Relaxed structures from a DFT study of tricarbonyl(1,3-cyclohexadiene)ruthenium adsorbed on TiN(111), with a full layer of NH in the places of the next N

They can include metastable forms and reference structures, such as a clean host or a free molecule. Learned potentials proposed many of the starting structures, and made any amorphous part.

A slab (C9H20N48O15RuTi48), relaxed in r2SCAN+rVV10 with the first 48 atoms held:
141
Lattice="10.3475 0 0 -5.1737 8.9612 0 0 0 31" pbc="T T F"
O 1.725 0 5
O 6.898 0 5
O -0.862 1.494 5
O 4.311 1.494 5
O 1.725 2.987 5
O 6.898 2.987 5
O -0.862 4.481 5
O 4.311 4.481 5
O -3.449 5.974 5
O 1.725 5.974 5
O -0.862 7.468 5
O 4.311 7.468 5
Ti 3.449 0 5.95
Ti 8.623 0 5.95
Ti 0.862 1.494 5.95
Ti 6.036 1.494 5.95
Ti -1.725 2.987 5.95
Ti 3.449 2.987 5.95
Ti 0.862 4.481 5.95
Ti 6.036 4.481 5.95
Ti -1.725 5.974 5.95
Ti 3.449 5.974 5.95
Ti -4.311 7.468 5.95
Ti 0.862 7.468 5.95
N 0 0 7.17
N 5.174 0 7.17
N 2.587 1.494 7.17
N 7.761 1.494 7.17
N 0 2.987 7.17
N 5.174 2.987 7.17
N -2.587 4.481 7.17
N 2.587 4.481 7.17
N 0 5.974 7.17
N 5.174 5.974 7.17
N -2.587 7.468 7.17
N 2.587 7.468 7.17
Ti 1.725 0 8.389
Ti 6.898 0 8.389
Ti -0.862 1.494 8.389
Ti 4.311 1.494 8.389
Ti 1.725 2.987 8.389
Ti 6.898 2.987 8.389
Ti -0.862 4.481 8.389
Ti 4.311 4.481 8.389
Ti -3.449 5.974 8.389
Ti 1.725 5.974 8.389
Ti -0.862 7.468 8.389
Ti 4.311 7.468 8.389
N 3.448 -0.001 9.611
N 8.624 0 9.609
N 0.862 1.493 9.61
N 6.036 1.494 9.609
N -1.724 2.988 9.611
N 3.449 2.988 9.61
N 0.862 4.481 9.611
N 6.036 4.482 9.611
N -1.725 5.974 9.612
N 3.45 5.975 9.61
N -4.311 7.467 9.612
N 0.862 7.467 9.61
Ti -0.001 0.002 10.835
Ti 5.175 0.002 10.83
Ti 2.587 1.495 10.833
Ti 7.76 1.491 10.83
Ti 0 2.99 10.836
Ti 5.172 2.985 10.83
Ti -2.586 4.483 10.841
Ti 2.588 4.482 10.832
Ti 0.002 5.974 10.838
Ti 5.175 5.976 10.838
Ti -2.588 7.468 10.841
Ti 2.588 7.469 10.832
N 6.899 0.002 12.048
N 4.312 1.495 12.049
N 9.485 1.492 12.049
N 6.896 2.985 12.046
N 4.31 4.481 12.049
N 1.724 5.974 12.05
N 1.724 2.989 12.05
N -0.862 4.483 12.058
N -3.449 5.976 12.061
N -0.864 7.467 12.051
N 4.313 7.469 12.053
N -3.45 8.96 12.053
Ti 3.457 0.01 13.279
Ti 8.627 0.002 13.285
Ti 0.871 1.491 13.278
Ti 6.04 1.503 13.283
Ti -1.716 2.982 13.276
Ti 3.449 2.996 13.282
Ti 0.859 4.482 13.293
Ti 6.031 4.487 13.28
Ti -1.724 5.972 13.304
Ti 3.438 5.983 13.277
Ti -4.307 7.468 13.303
Ti 0.863 7.479 13.272
N 2.59 1.497 14.347
N 7.756 4.47 14.343
N 0.002 0.002 14.36
N 5.174 0.003 14.353
N 7.761 1.496 14.357
N 0.001 2.983 14.357
N 5.175 2.991 14.357
N 2.586 4.484 14.359
N 0.002 5.98 14.36
N 5.169 5.972 14.359
N -2.581 7.473 14.36
N 2.584 7.469 14.353
H 7.685 4.317 15.34
H -0.003 0.015 15.375
H 5.188 0.007 15.367
H 2.569 1.495 15.36
H 7.753 1.461 15.371
H 0.017 2.921 15.369
H 5.153 2.969 15.372
H 2.584 4.471 15.373
H 5.05 5.951 15.366
H 0.07 6.066 15.368
H -2.5 7.525 15.371
H 2.553 7.479 15.367
H -3.435 5.954 16.498
H -1.134 4.909 16.626
O 2.189 0.714 17.499
C -1.705 5.11 17.526
C -2.994 5.695 17.455
O 1.188 7.827 17.501
C 0.12 7.569 17.836
C -2.444 8.713 17.817
Ru -1.632 7.104 18.451
C 6.778 6.04 18.722
H 5.869 6.634 18.689
C -1.18 4.955 18.849
H -0.136 4.663 18.92
H 6.107 4.286 19.742
H 8.205 3.339 19.861
C -2.077 4.43 19.95
C 6.872 5.061 19.873
C -1.446 7.607 20.28
H 6.629 5.575 20.805
H -1.615 4.631 20.918
O -1.364 7.837 21.399

A slab (C9H20N48O15RuTi48), relaxed in r2SCAN+rVV10 with the first 48 atoms held:
141
Lattice="10.3475 0 0 -5.1737 8.9612 0 0 0 31" pbc="T T F"
O 1.725 0 5
O 6.898 0 5
O -0.862 1.494 5
O 4.311 1.494 5
O 1.725 2.987 5
O 6.898 2.987 5
O -0.862 4.481 5
O 4.311 4.481 5
O -3.449 5.974 5
O 1.725 5.974 5
O -0.862 7.468 5
O 4.311 7.468 5
Ti 3.449 0 5.95
Ti 8.623 0 5.95
Ti 0.862 1.494 5.95
Ti 6.036 1.494 5.95
Ti -1.725 2.987 5.95
Ti 3.449 2.987 5.95
Ti 0.862 4.481 5.95
Ti 6.036 4.481 5.95
Ti -1.725 5.974 5.95
Ti 3.449 5.974 5.95
Ti -4.311 7.468 5.95
Ti 0.862 7.468 5.95
N 0 0 7.17
N 5.174 0 7.17
N 2.587 1.494 7.17
N 7.761 1.494 7.17
N 0 2.987 7.17
N 5.174 2.987 7.17
N -2.587 4.481 7.17
N 2.587 4.481 7.17
N 0 5.974 7.17
N 5.174 5.974 7.17
N -2.587 7.468 7.17
N 2.587 7.468 7.17
Ti 1.725 0 8.389
Ti 6.898 0 8.389
Ti -0.862 1.494 8.389
Ti 4.311 1.494 8.389
Ti 1.725 2.987 8.389
Ti 6.898 2.987 8.389
Ti -0.862 4.481 8.389
Ti 4.311 4.481 8.389
Ti -3.449 5.974 8.389
Ti 1.725 5.974 8.389
Ti -0.862 7.468 8.389
Ti 4.311 7.468 8.389
N 3.45 0.001 9.612
N 8.623 0.001 9.611
N 0.863 1.494 9.611
N 6.035 1.494 9.612
N -1.725 2.987 9.611
N 3.449 2.987 9.611
N 0.862 4.481 9.609
N 6.036 4.481 9.61
N -1.725 5.975 9.611
N 3.449 5.975 9.609
N -4.311 7.469 9.611
N 0.862 7.469 9.611
Ti 0.001 0.003 10.835
Ti 5.173 0.002 10.841
Ti 2.588 1.493 10.84
Ti 7.761 1.494 10.836
Ti 0.001 2.99 10.832
Ti 5.175 2.987 10.839
Ti -2.588 4.481 10.834
Ti 2.585 4.486 10.83
Ti -0.001 5.974 10.832
Ti 5.172 5.975 10.832
Ti -2.587 7.468 10.838
Ti 2.589 7.47 10.832
N -0.863 1.494 12.05
N 1.723 2.989 12.048
N -0.862 4.482 12.049
N 4.311 4.484 12.047
N -3.45 5.976 12.05
N 1.725 5.973 12.047
N 1.726 0.001 12.056
N 6.899 0.003 12.053
N 4.313 1.492 12.059
N 6.897 2.986 12.055
N -0.864 7.469 12.053
N 4.311 7.469 12.05
Ti 3.448 0.007 13.304
Ti 8.619 0.001 13.286
Ti 0.858 1.496 13.286
Ti 6.035 1.503 13.304
Ti -1.724 2.993 13.279
Ti 3.45 2.993 13.272
Ti 0.866 4.479 13.283
Ti 6.043 4.493 13.281
Ti -1.716 5.979 13.283
Ti 3.454 5.976 13.282
Ti -4.311 7.474 13.282
Ti 0.868 7.465 13.27
N -0.001 2.989 14.349
N 10.343 0.002 14.357
N 2.582 1.5 14.355
N 7.761 1.495 14.363
N 5.173 2.996 14.355
N -2.584 4.485 14.355
N 2.589 4.479 14.355
N 0.004 5.974 14.354
N 5.176 5.976 14.353
N -2.586 7.467 14.363
N 2.585 7.466 14.355
N 0.003 8.957 14.354
H 7.811 1.488 15.376
H 2.566 1.595 15.366
H -0.026 2.974 15.362
H 5.104 3.088 15.363
H 2.571 4.485 15.369
H 7.758 4.468 15.369
H 0.005 5.952 15.369
H 5.145 5.968 15.366
H -2.633 7.381 15.372
H 2.592 7.438 15.369
H 0.069 8.831 15.357
H 5.162 8.957 15.372
H 3.478 0.126 16.616
H 5.578 1.54 16.639
O 0.57 2.56 17.537
O 4.326 5.124 17.46
C 3.945 0.415 17.551
C 5.121 1.206 17.565
C 1.675 2.505 17.844
C 3.992 4.08 17.802
Ru 3.477 2.361 18.466
C 3.368 0.169 18.841
H -2.789 8.669 18.845
C 5.548 1.635 18.863
H 6.345 2.372 18.886
H 6.434 0.016 19.938
H -0.65 7.688 19.913
C 5.542 0.649 20.011
C -0.905 8.75 19.997
C 3.17 2.858 20.279
H -1.455 8.86 20.933
H 5.63 1.193 20.954
O 3.031 3.1 21.39

A slab (C9H20N48O15RuTi48), relaxed in r2SCAN+rVV10 with the first 48 atoms held:
141
Lattice="10.3475 0 0 -5.1737 8.9612 0 0 0 31" pbc="T T F"
O 1.725 0 5
O 6.898 0 5
O -0.862 1.494 5
O 4.311 1.494 5
O 1.725 2.987 5
O 6.898 2.987 5
O -0.862 4.481 5
O 4.311 4.481 5
O -3.449 5.974 5
O 1.725 5.974 5
O -0.862 7.468 5
O 4.311 7.468 5
Ti 3.449 0 5.95
Ti 8.623 0 5.95
Ti 0.862 1.494 5.95
Ti 6.036 1.494 5.95
Ti -1.725 2.987 5.95
Ti 3.449 2.987 5.95
Ti 0.862 4.481 5.95
Ti 6.036 4.481 5.95
Ti -1.725 5.974 5.95
Ti 3.449 5.974 5.95
Ti -4.311 7.468 5.95
Ti 0.862 7.468 5.95
N 0 0 7.17
N 5.174 0 7.17
N 2.587 1.494 7.17
N 7.761 1.494 7.17
N 0 2.987 7.17
N 5.174 2.987 7.17
N -2.587 4.481 7.17
N 2.587 4.481 7.17
N 0 5.974 7.17
N 5.174 5.974 7.17
N -2.587 7.468 7.17
N 2.587 7.468 7.17
Ti 1.725 0 8.389
Ti 6.898 0 8.389
Ti -0.862 1.494 8.389
Ti 4.311 1.494 8.389
Ti 1.725 2.987 8.389
Ti 6.898 2.987 8.389
Ti -0.862 4.481 8.389
Ti 4.311 4.481 8.389
Ti -3.449 5.974 8.389
Ti 1.725 5.974 8.389
Ti -0.862 7.468 8.389
Ti 4.311 7.468 8.389
N 3.449 0.002 9.611
N 8.623 0.001 9.611
N 0.862 1.494 9.613
N 6.036 1.494 9.61
N -1.724 2.987 9.611
N 3.449 2.987 9.612
N 0.863 4.48 9.611
N 6.036 4.48 9.609
N -1.724 5.974 9.609
N 3.449 5.974 9.611
N -4.312 7.469 9.61
N 0.863 7.469 9.61
Ti 5.174 0.002 10.832
Ti 10.346 0.001 10.838
Ti 2.588 1.496 10.84
Ti 7.763 1.494 10.836
Ti 0.002 2.987 10.842
Ti 5.176 2.989 10.835
Ti -2.588 4.485 10.831
Ti 2.588 4.481 10.839
Ti -0.001 5.978 10.831
Ti 5.174 5.974 10.832
Ti -2.585 7.467 10.829
Ti 2.587 7.467 10.834
N 6.897 2.989 12.049
N -0.863 4.484 12.047
N -3.448 5.974 12.048
N 1.725 5.977 12.049
N -0.862 7.468 12.049
N 4.311 7.469 12.05
N 1.724 0.002 12.05
N 6.9 0 12.05
N -0.861 1.493 12.059
N 4.311 1.495 12.052
N 1.726 2.986 12.061
N 4.312 4.479 12.053
Ti 8.627 0.009 13.295
Ti 0.86 1.502 13.305
Ti 6.029 1.494 13.279
Ti 3.447 2.991 13.301
Ti 8.615 2.99 13.276
Ti 0.87 4.491 13.278
Ti 6.035 4.483 13.284
Ti -1.719 5.972 13.283
Ti 3.461 5.986 13.279
Ti -4.302 7.467 13.272
Ti 0.869 7.471 13.282
Ti -1.721 8.957 13.279
N -0.005 2.998 14.343
N 0.001 8.959 14.348
N 2.588 1.488 14.361
N 7.757 1.496 14.357
N 5.174 2.986 14.36
N -2.585 4.48 14.358
N 2.588 4.487 14.359
N 0.003 5.973 14.358
N 5.176 5.976 14.352
N -2.586 7.468 14.354
N 2.59 7.469 14.359
N -5.17 8.958 14.359
H -0.095 3.122 15.343
H 2.599 1.378 15.37
H 7.691 1.496 15.37
H 5.185 2.968 15.375
H 7.734 4.486 15.372
H 2.621 4.568 15.37
H -0.007 5.986 15.372
H 5.199 5.976 15.366
H -2.587 7.439 15.368
H 2.579 7.458 15.373
H 5.229 8.836 15.365
H 0.002 8.957 15.361
H -0.413 1.48 16.585
H 1.669 2.918 16.558
O 4.582 0.558 17.53
C 0.026 1.841 17.51
C 1.192 2.647 17.494
O 6.047 6.901 17.481
C 3.477 0.599 17.841
C -3.986 7.953 17.818
Ru 1.672 0.729 18.456
H 9.146 0.688 18.84
C -0.414 1.436 18.81
C 1.746 2.931 18.786
H 2.723 3.405 18.794
H -1.337 3.068 19.836
H 0.558 4.381 19.813
C -0.438 2.448 19.937
C 0.825 3.323 19.921
C 1.977 0.281 20.282
H -0.534 1.924 20.89
H 1.363 3.238 20.867
O 2.117 0.073 21.4

A slab (C9H20N48O15RuTi48), relaxed in r2SCAN+rVV10 with the first 48 atoms held:
141
Lattice="10.3475 0 0 -5.1737 8.9612 0 0 0 31" pbc="T T F"
O 1.725 0 5
O 6.898 0 5
O -0.862 1.494 5
O 4.311 1.494 5
O 1.725 2.987 5
O 6.898 2.987 5
O -0.862 4.481 5
O 4.311 4.481 5
O -3.449 5.974 5
O 1.725 5.974 5
O -0.862 7.468 5
O 4.311 7.468 5
Ti 3.449 0 5.95
Ti 8.623 0 5.95
Ti 0.862 1.494 5.95
Ti 6.036 1.494 5.95
Ti -1.725 2.987 5.95
Ti 3.449 2.987 5.95
Ti 0.862 4.481 5.95
Ti 6.036 4.481 5.95
Ti -1.725 5.974 5.95
Ti 3.449 5.974 5.95
Ti -4.311 7.468 5.95
Ti 0.862 7.468 5.95
N 0 0 7.17
N 5.174 0 7.17
N 2.587 1.494 7.17
N 7.761 1.494 7.17
N 0 2.987 7.17
N 5.174 2.987 7.17
N -2.587 4.481 7.17
N 2.587 4.481 7.17
N 0 5.974 7.17
N 5.174 5.974 7.17
N -2.587 7.468 7.17
N 2.587 7.468 7.17
Ti 1.725 0 8.389
Ti 6.898 0 8.389
Ti -0.862 1.494 8.389
Ti 4.311 1.494 8.389
Ti 1.725 2.987 8.389
Ti 6.898 2.987 8.389
Ti -0.862 4.481 8.389
Ti 4.311 4.481 8.389
Ti -3.449 5.974 8.389
Ti 1.725 5.974 8.389
Ti -0.862 7.468 8.389
Ti 4.311 7.468 8.389
N 3.449 0 9.609
N 8.623 0.001 9.612
N 0.861 1.494 9.611
N 6.037 1.494 9.611
N -1.724 2.986 9.612
N 3.449 2.987 9.61
N 0.861 4.48 9.611
N 6.037 4.481 9.61
N -1.724 5.973 9.61
N 3.449 5.975 9.61
N -4.312 7.469 9.61
N 0.863 7.468 9.61
Ti -0.001 0.002 10.839
Ti 5.174 0 10.832
Ti 2.59 1.495 10.833
Ti 7.762 1.494 10.842
Ti -0.001 2.986 10.842
Ti 5.173 2.989 10.832
Ti -2.587 4.482 10.837
Ti 2.589 4.482 10.832
Ti 0.001 5.975 10.834
Ti 5.173 5.976 10.831
Ti -2.587 7.47 10.832
Ti 2.586 7.467 10.835
N 1.725 0.001 12.049
N 4.31 1.494 12.049
N 1.726 2.987 12.05
N 4.311 4.481 12.049
N -3.449 5.974 12.047
N 1.725 5.976 12.049
N -0.862 7.468 12.049
N -0.863 1.494 12.062
N 6.9 2.987 12.053
N -0.864 4.48 12.055
N 4.31 7.468 12.051
N 1.725 8.96 12.052
Ti 3.447 0.002 13.281
Ti 8.628 0.004 13.296
Ti 0.864 1.494 13.289
Ti 6.029 1.499 13.276
Ti -1.72 2.991 13.306
Ti 3.443 2.993 13.284
Ti 0.867 4.492 13.277
Ti 6.035 4.48 13.279
Ti -1.718 5.977 13.283
Ti 3.453 5.979 13.282
Ti -4.304 7.462 13.275
Ti 0.866 7.479 13.285
N -2.587 7.465 14.348
N 5.172 0.003 14.356
N 2.585 1.495 14.357
N 7.753 1.494 14.356
N 0.007 2.993 14.356
N 5.172 2.988 14.355
N -2.59 4.484 14.353
N 2.587 4.483 14.353
N 0.002 5.977 14.356
N 5.176 5.974 14.355
N 2.588 7.469 14.361
N -5.169 8.957 14.359
H 2.602 1.484 15.371
H 7.648 1.459 15.363
H 0.101 3.012 15.365
H 5.144 2.982 15.369
H 2.577 4.493 15.367
H 7.709 4.514 15.364
H 0.015 5.975 15.371
H 5.168 5.958 15.369
H 2.569 7.436 15.375
H -2.578 7.47 15.362
H -5.105 8.859 15.367
H -0.035 8.949 15.37
H 9.445 1.444 16.411
H -1.293 3.846 16.889
H 7.552 3.004 17.183
C 9.297 1.794 17.429
O -2.71 8.67 17.373
C -1.769 3.121 17.554
O 1.766 4.403 17.654
C 1.795 0.491 17.881
C 1.417 3.399 18.087
H 3.921 8.697 18.216
C 9.127 0.796 18.437
Ru 0.716 1.777 18.803
C -1.767 3.625 19.004
H -1.333 4.626 19.063
H 7.555 3.713 19.383
C 9.161 1.271 19.771
C -0.99 2.687 19.901
C 1.805 1.637 20.365
H 9.143 0.591 20.614
H -0.804 3.051 20.907
O 2.434 1.588 21.322

A slab (C9H20N48O15RuTi48), relaxed in rev-vdW-DF2 with the first 48 atoms held:
141
Lattice="10.362 0 0 -5.181 8.9737 0 0 0 31.0434" pbc="T T F"
O 1.727 0 5.007
O 6.908 0 5.007
O -0.863 1.496 5.007
O 4.317 1.496 5.007
O 1.727 2.991 5.007
O 6.908 2.991 5.007
O -0.863 4.487 5.007
O 4.317 4.487 5.007
O -3.454 5.982 5.007
O 1.727 5.982 5.007
O -0.863 7.479 5.007
O 4.317 7.479 5.007
Ti 3.454 0 5.958
Ti 8.635 0 5.958
Ti 0.863 1.496 5.958
Ti 6.045 1.496 5.958
Ti -1.727 2.991 5.958
Ti 3.454 2.991 5.958
Ti 0.863 4.487 5.958
Ti 6.045 4.487 5.958
Ti -1.727 5.982 5.958
Ti 3.454 5.982 5.958
Ti -4.317 7.479 5.958
Ti 0.863 7.479 5.958
N 0 0 7.18
N 5.181 0 7.18
N 2.591 1.496 7.18
N 7.772 1.496 7.18
N 0 2.991 7.18
N 5.181 2.991 7.18
N -2.591 4.487 7.18
N 2.591 4.487 7.18
N 0 5.982 7.18
N 5.181 5.982 7.18
N -2.591 7.479 7.18
N 2.591 7.479 7.18
Ti 1.727 0 8.401
Ti 6.908 0 8.401
Ti -0.863 1.496 8.401
Ti 4.317 1.496 8.401
Ti 1.727 2.991 8.401
Ti 6.908 2.991 8.401
Ti -0.863 4.487 8.401
Ti 4.317 4.487 8.401
Ti -3.454 5.982 8.401
Ti 1.727 5.982 8.401
Ti -0.863 7.479 8.401
Ti 4.317 7.479 8.401
N 3.454 0.002 9.624
N 8.636 0.001 9.624
N 0.864 1.496 9.626
N 6.045 1.496 9.623
N -1.726 2.991 9.624
N 3.454 2.992 9.625
N 0.864 4.487 9.624
N 6.044 4.487 9.623
N -1.726 5.983 9.622
N 3.454 5.983 9.624
N -4.318 7.479 9.623
N 0.864 7.479 9.623
Ti 5.182 0.002 10.848
Ti 5.183 2.993 10.85
Ti -2.591 4.491 10.847
Ti -0.001 5.987 10.847
Ti 5.181 5.983 10.848
Ti -2.589 7.478 10.846
Ti -0.001 0.002 10.854
Ti 2.592 1.499 10.854
Ti 7.773 1.496 10.852
Ti 0.002 2.991 10.857
Ti 2.591 4.487 10.853
Ti 2.591 7.478 10.851
N 1.727 0.002 12.066
N 6.91 0 12.068
N -0.863 1.495 12.074
N 4.317 1.497 12.067
N 1.728 2.991 12.075
N 6.907 2.993 12.065
N -0.865 4.49 12.063
N 4.317 4.486 12.068
N -3.453 5.982 12.065
N 1.728 5.985 12.066
N -0.863 7.478 12.065
N 4.317 7.48 12.067
Ti 8.638 0.007 13.312
Ti 0.862 1.504 13.318
Ti 6.036 1.495 13.294
Ti 3.451 2.995 13.312
Ti 8.627 2.993 13.293
Ti 0.871 4.497 13.293
Ti 6.043 4.487 13.298
Ti -1.722 5.98 13.299
Ti 3.464 5.993 13.295
Ti -4.31 7.476 13.288
Ti 0.868 7.482 13.298
Ti -1.724 8.969 13.291
N 2.591 1.491 14.385
N 7.768 1.498 14.384
N -0.004 3 14.37
N 5.18 2.99 14.386
N -2.589 4.485 14.384
N 2.591 4.492 14.384
N 0.002 5.981 14.384
N 5.183 5.983 14.376
N -2.59 7.479 14.381
N 2.593 7.479 14.386
N -5.176 8.971 14.384
N 0 8.973 14.376
H 2.623 1.391 15.403
H 7.694 1.502 15.405
H 5.188 2.982 15.41
H -0.084 3.114 15.381
H 7.748 4.49 15.408
H 2.615 4.551 15.406
H -0.005 5.995 15.408
H 5.194 5.979 15.399
H -2.589 7.459 15.404
H 2.581 7.464 15.41
H -5.114 8.874 15.401
H -0.01 8.962 15.399
H -0.574 1.441 16.657
H 1.604 2.769 16.676
O 4.352 0.183 17.646
C -0.123 1.773 17.596
C 1.09 2.514 17.607
O 5.658 6.773 17.623
C -4.323 7.816 17.946
C 3.246 0.309 17.962
Ru 1.443 0.561 18.571
H 8.919 0.681 18.907
C -0.61 1.39 18.893
C 1.636 2.764 18.912
H 2.647 3.182 18.942
H -1.466 3.077 19.904
H 0.508 4.287 19.917
C -0.599 2.403 20.023
C 0.714 3.208 20.033
C 1.709 0.102 20.409
H -0.745 1.882 20.981
H 1.232 3.097 20.997
O -3.352 8.863 21.537

A slab (C9H20N48O15RuTi48), relaxed in vdW-DF2 with the first 48 atoms held:
141
Lattice="10.6041 0 0 -5.3021 9.1834 0 0 0 31.7688" pbc="T T F"
O 1.768 0 5.124
O 7.069 0 5.124
O -0.883 1.531 5.124
O 4.418 1.531 5.124
O 1.768 3.061 5.124
O 7.069 3.061 5.124
O -0.883 4.592 5.124
O 4.418 4.592 5.124
O -3.535 6.122 5.124
O 1.768 6.122 5.124
O -0.883 7.653 5.124
O 4.418 7.653 5.124
Ti 3.534 0 6.098
Ti 8.837 0 6.098
Ti 0.883 1.531 6.098
Ti 6.186 1.531 6.098
Ti -1.768 3.061 6.098
Ti 3.534 3.061 6.098
Ti 0.883 4.592 6.098
Ti 6.186 4.592 6.098
Ti -1.768 6.122 6.098
Ti 3.534 6.122 6.098
Ti -4.418 7.653 6.098
Ti 0.883 7.653 6.098
N 0 0 7.348
N 5.302 0 7.348
N 2.651 1.531 7.348
N 7.953 1.531 7.348
N 0 3.061 7.348
N 5.302 3.061 7.348
N -2.651 4.592 7.348
N 2.651 4.592 7.348
N 0 6.122 7.348
N 5.302 6.122 7.348
N -2.651 7.653 7.348
N 2.651 7.653 7.348
Ti 1.768 0 8.597
Ti 7.069 0 8.597
Ti -0.883 1.531 8.597
Ti 4.418 1.531 8.597
Ti 1.768 3.061 8.597
Ti 7.069 3.061 8.597
Ti -0.883 4.592 8.597
Ti 4.418 4.592 8.597
Ti -3.535 6.122 8.597
Ti 1.768 6.122 8.597
Ti -0.883 7.653 8.597
Ti 4.418 7.653 8.597
N 3.535 0.002 9.847
N 8.837 0.001 9.848
N 0.884 1.531 9.849
N 6.185 1.531 9.847
N -1.767 3.061 9.848
N 3.534 3.062 9.849
N 0.884 4.591 9.848
N 6.185 4.592 9.847
N -1.767 6.123 9.846
N 3.535 6.122 9.847
N -4.418 7.654 9.847
N 0.884 7.654 9.847
Ti 5.303 0.002 11.101
Ti 10.602 0.001 11.105
Ti 2.652 1.533 11.109
Ti 7.955 1.531 11.102
Ti 0.001 3.062 11.107
Ti 5.305 3.064 11.104
Ti -2.652 4.596 11.099
Ti 2.652 4.593 11.106
Ti -0.001 6.126 11.099
Ti 5.302 6.122 11.1
Ti -2.65 7.654 11.099
Ti 2.651 7.653 11.102
N 1.768 0.001 12.346
N 7.07 0 12.345
N 4.418 1.532 12.347
N 7.068 3.063 12.344
N -0.885 4.594 12.342
N 4.419 4.591 12.348
N -3.534 6.121 12.343
N 1.768 6.124 12.345
N -0.883 7.653 12.344
N 4.418 7.653 12.345
N -0.883 1.53 12.35
N 1.768 3.061 12.353
Ti 8.837 0.008 13.622
Ti 0.882 1.537 13.628
Ti 6.179 1.532 13.609
Ti 3.534 3.065 13.627
Ti 8.828 3.063 13.606
Ti 0.891 4.598 13.612
Ti 6.185 4.595 13.618
Ti -1.762 6.119 13.612
Ti 3.546 6.133 13.612
Ti -4.411 7.655 13.604
Ti 0.889 7.654 13.614
Ti -1.764 9.18 13.614
N 2.651 1.526 14.697
N 7.949 1.532 14.696
N -0.005 3.068 14.685
N 5.302 3.059 14.699
N -2.65 4.591 14.696
N 2.652 4.596 14.698
N 0.001 6.12 14.696
N 5.305 6.125 14.695
N -2.649 7.652 14.69
N 2.653 7.654 14.698
N -5.3 9.182 14.697
N 0.001 9.181 14.689
H 5.316 0.006 15.707
H 2.662 1.471 15.714
H 7.907 1.535 15.715
H 5.316 3.043 15.719
H -0.074 3.138 15.697
H 2.678 4.65 15.716
H 7.941 4.596 15.716
H -0.005 6.128 15.716
H 5.327 6.133 15.714
H -2.655 7.619 15.708
H 2.644 7.647 15.718
H 5.32 9.107 15.713
H 1.675 3.104 17.126
H -0.315 1.528 17.192
O 4.842 0.924 17.92
O -4.098 7.183 17.916
C 0.127 1.907 18.106
C 1.242 2.791 18.069
C 3.749 0.856 18.294
C -3.806 8.233 18.303
Ru 1.917 0.84 19.001
C 1.822 3.113 19.345
H 2.76 3.659 19.329
H 9.592 0.663 19.446
C -0.269 1.453 19.41
H 0.554 4.456 20.446
H -1.248 3.013 20.519
C 0.904 3.419 20.53
C -0.31 2.447 20.572
C 2.33 0.358 20.861
H -0.333 1.901 21.517
H 1.476 3.362 21.458
O 2.531 0.127 21.975
